Relaxed structures: Fm-3m Pt(111) on P212121 ZnO2H2(001)

10 cells of Pt(111) on 3 of ZnO2H2(001), with [1-21] along [010]; the film is strained by +5.0% and +2.8% in the plane and −4.4% along its normal. The learned potential PET-MAD placed the film on the substrate, for up to three pairs of terminations. DFT then relaxed up to 6 Å on each side of the interface, with the rest of the substrate held and the rest of the film rigid, and the same atoms of each slab alone.

The interface (H60O60Pt60Zn30), relaxed in r2SCAN+rVV10:
210
Lattice="0 5.0583 0 -14.296 0 0 0 0 46.08" pbc="T T F"
O -10.182 2.112 6.727
O -5.417 2.112 6.727
O -0.651 2.112 6.727
H -14.039 2.001 7.048
H -9.274 2.001 7.048
H -4.508 2.001 7.048
H -10.668 3.343 7.409
H -5.903 3.343 7.409
H -1.137 3.343 7.409
Zn -11.169 0.792 7.533
Zn -6.404 0.792 7.533
Zn -1.639 0.792 7.533
O -11.047 4.066 8.047
O -6.281 4.066 8.047
O -1.516 4.066 8.047
O -12.685 1.563 8.454
O -7.92 1.563 8.454
O -3.155 1.563 8.454
H -13.114 0.875 9.014
H -8.348 0.875 9.014
H -3.583 0.875 9.014
H -9.708 4.262 9.044
H -4.942 4.262 9.044
H -0.177 4.262 9.044
Zn -12.271 3.237 9.338
Zn -7.505 3.237 9.338
Zn -2.74 3.237 9.338
O -13.756 4.454 9.701
O -8.991 4.454 9.701
O -4.226 4.454 9.701
O -11.376 3.112 11.074
O -6.611 3.112 11.074
O -1.846 3.112 11.074
Zn -9.874 4.324 11.437
Zn -5.109 4.324 11.437
Zn -0.344 4.324 11.437
H -10.743 1.645 11.663
H -5.978 1.645 11.663
H -1.213 1.645 11.663
H -12.092 3.228 11.753
H -7.327 3.228 11.753
H -2.562 3.228 11.753
O -10.393 0.943 12.266
O -5.628 0.943 12.266
O -0.863 0.943 12.266
O -13.433 3.472 12.735
O -8.668 3.472 12.735
O -3.903 3.472 12.735
H -11.734 0.699 13.248
H -6.969 0.699 13.248
H -2.203 0.699 13.248
H -13.081 4.183 13.333
H -8.315 4.183 13.333
H -3.55 4.183 13.333
Zn -13.952 1.797 13.564
Zn -9.187 1.797 13.564
Zn -4.421 1.797 13.564
O -12.457 0.576 13.922
O -7.691 0.576 13.922
O -2.926 0.576 13.922
O -10.074 1.953 15.299
O -5.309 1.953 15.299
O -0.543 1.953 15.299
Zn -11.569 0.732 15.657
Zn -6.804 0.732 15.657
Zn -2.039 0.732 15.657
H -10.698 3.404 15.888
H -5.933 3.404 15.888
H -1.167 3.404 15.888
H -14.117 1.83 15.973
H -9.351 1.83 15.973
H -4.586 1.83 15.973
O -11.051 4.115 16.486
O -6.285 4.115 16.486
O -1.52 4.115 16.486
O -12.776 1.586 16.956
O -8.011 1.586 16.956
O -3.245 1.586 16.956
H -9.71 4.359 17.469
H -4.945 4.359 17.469
H -0.179 4.359 17.469
H -13.128 0.875 17.553
H -8.363 0.875 17.553
H -3.598 0.875 17.553
Zn -12.257 3.261 17.785
Zn -7.492 3.261 17.785
Zn -2.727 3.261 17.785
O -13.752 4.482 18.142
O -8.987 4.482 18.142
O -4.222 4.482 18.142
O -11.37 3.106 19.52
O -6.605 3.106 19.52
O -1.839 3.106 19.52
Zn -9.875 4.326 19.877
Zn -5.109 4.326 19.877
Zn -0.344 4.326 19.877
H -10.746 1.654 20.108
H -5.981 1.654 20.108
H -1.215 1.654 20.108
H -12.092 3.228 20.193
H -7.327 3.228 20.193
H -2.562 3.228 20.193
O -10.393 0.943 20.706
O -5.628 0.943 20.706
O -0.863 0.943 20.706
O -13.433 3.472 21.176
O -8.668 3.472 21.176
O -3.903 3.472 21.176
H -7.024 0.723 21.653
H -11.776 0.72 21.771
H -2.197 0.683 21.765
H -13.101 4.169 21.789
H -8.333 4.191 21.768
H -3.554 4.165 21.788
Zn -13.991 1.809 22.032
Zn -9.234 1.825 22.014
Zn -4.398 1.78 21.98
O -7.735 0.598 22.329
O -2.922 0.568 22.428
O -12.482 0.616 22.455
O -5.324 1.954 23.683
O -0.634 2.007 23.745
O -10.121 2.113 23.73
Zn -6.803 0.727 24.023
Zn -2.083 0.77 24.192
Zn -11.569 0.882 24.174
H -5.972 3.388 24.25
H -4.615 1.88 24.372
H -14.189 1.997 24.4
H -9.368 1.991 24.367
H -1.369 3.445 24.507
H -10.706 3.601 24.491
O -6.341 4.092 24.846
O -1.712 4.143 25.113
O -11.02 4.307 25.108
O -8 1.68 25.24
O -3.324 1.688 25.41
O -12.786 1.873 25.358
H -8.326 0.943 25.821
H -5.193 4.382 25.82
H -13.197 1.174 25.921
H -3.739 0.979 25.96
H -0.368 4.464 26.01
H -9.649 4.443 26.137
Zn -7.363 3.168 26.264
Zn -12.244 3.446 26.381
O -8.716 4.607 26.435
O -13.802 4.732 26.439
Zn -2.882 3.273 26.467
O -4.473 4.582 26.498
Pt -5.31 4.662 28.398
Pt -6.795 2.151 28.528
Pt -1.126 2.212 28.511
Pt -8.374 4.674 28.46
Pt -13.99 4.764 28.484
Pt -12.529 2.132 28.578
Pt -9.742 2.086 28.558
Pt -3.932 2.104 28.588
Pt -11.182 4.627 28.556
Pt -2.438 4.727 28.604
Pt -6.799 0.352 30.571
Pt -9.665 0.435 30.737
Pt -1.042 0.534 30.741
Pt -8.243 2.966 30.687
Pt -5.389 2.98 30.707
Pt -13.969 3.071 30.71
Pt -3.967 0.436 30.753
Pt -12.538 0.478 30.755
Pt -11.104 2.986 30.76
Pt -2.527 3.007 30.751
Pt -6.817 3.852 32.846
Pt -11.072 1.31 32.887
Pt -8.202 1.311 32.852
Pt -5.421 1.304 32.853
Pt -2.538 1.32 32.882
Pt -13.949 1.367 32.877
Pt -9.643 3.837 32.861
Pt -3.974 3.832 32.874
Pt -12.524 3.856 32.879
Pt -1.098 3.879 32.867
Pt -12.531 2.182 35.005
Pt -9.672 2.182 35.005
Pt -6.813 2.182 35.005
Pt -3.954 2.182 35.005
Pt -1.095 2.182 35.005
Pt -13.961 4.711 35.005
Pt -11.102 4.711 35.005
Pt -8.243 4.711 35.005
Pt -5.383 4.711 35.005
Pt -2.524 4.711 35.005
Pt -12.53 0.507 37.152
Pt -9.671 0.507 37.152
Pt -6.812 0.507 37.152
Pt -3.952 0.507 37.152
Pt -1.093 0.507 37.152
Pt -13.96 3.036 37.152
Pt -11.1 3.036 37.152
Pt -8.241 3.036 37.152
Pt -5.382 3.036 37.152
Pt -2.523 3.036 37.152
Pt -13.957 1.361 39.332
Pt -11.097 1.361 39.332
Pt -8.238 1.361 39.332
Pt -5.379 1.361 39.332
Pt -2.52 1.361 39.332
Pt -12.527 3.89 39.332
Pt -9.668 3.89 39.332
Pt -6.809 3.89 39.332
Pt -3.95 3.89 39.332
Pt -1.09 3.89 39.332

The strained slab of Fm-3m Pt(111) alone (Pt60), relaxed in r2SCAN+rVV10:
60
Lattice="0 5.0583 0 -14.296 0 0 0 0 24" pbc="T T F"
Pt -12.526 2.127 6.625
Pt -9.667 2.127 6.625
Pt -6.808 2.127 6.625
Pt -3.949 2.127 6.625
Pt -1.089 2.127 6.625
Pt -13.956 4.656 6.625
Pt -11.097 4.656 6.625
Pt -8.237 4.656 6.625
Pt -5.378 4.656 6.625
Pt -2.519 4.656 6.625
Pt -12.528 0.455 8.806
Pt -9.668 0.455 8.806
Pt -6.809 0.455 8.806
Pt -3.95 0.455 8.806
Pt -1.091 0.455 8.806
Pt -13.957 2.984 8.806
Pt -11.098 2.984 8.806
Pt -8.239 2.984 8.806
Pt -5.38 2.984 8.806
Pt -2.521 2.984 8.806
Pt -13.958 1.311 10.94
Pt -11.099 1.311 10.94
Pt -8.24 1.311 10.94
Pt -5.381 1.311 10.94
Pt -2.521 1.311 10.94
Pt -12.529 3.84 10.94
Pt -9.669 3.84 10.94
Pt -6.81 3.84 10.94
Pt -3.951 3.84 10.94
Pt -1.092 3.84 10.94
Pt -12.529 2.168 13.077
Pt -9.67 2.168 13.077
Pt -6.81 2.168 13.077
Pt -3.951 2.168 13.077
Pt -1.092 2.168 13.077
Pt -13.958 4.697 13.077
Pt -11.099 4.697 13.077
Pt -8.24 4.697 13.077
Pt -5.381 4.697 13.077
Pt -2.522 4.697 13.077
Pt -12.527 0.492 15.223
Pt -9.668 0.492 15.223
Pt -6.809 0.492 15.223
Pt -3.95 0.492 15.223
Pt -1.091 0.492 15.223
Pt -13.957 3.021 15.223
Pt -11.098 3.021 15.223
Pt -8.239 3.021 15.223
Pt -5.379 3.021 15.223
Pt -2.52 3.021 15.223
Pt -13.954 1.346 17.404
Pt -11.095 1.346 17.404
Pt -8.236 1.346 17.404
Pt -5.377 1.346 17.404
Pt -2.517 1.346 17.404
Pt -12.524 3.876 17.404
Pt -9.665 3.876 17.404
Pt -6.806 3.876 17.404
Pt -3.947 3.876 17.404
Pt -1.088 3.876 17.404
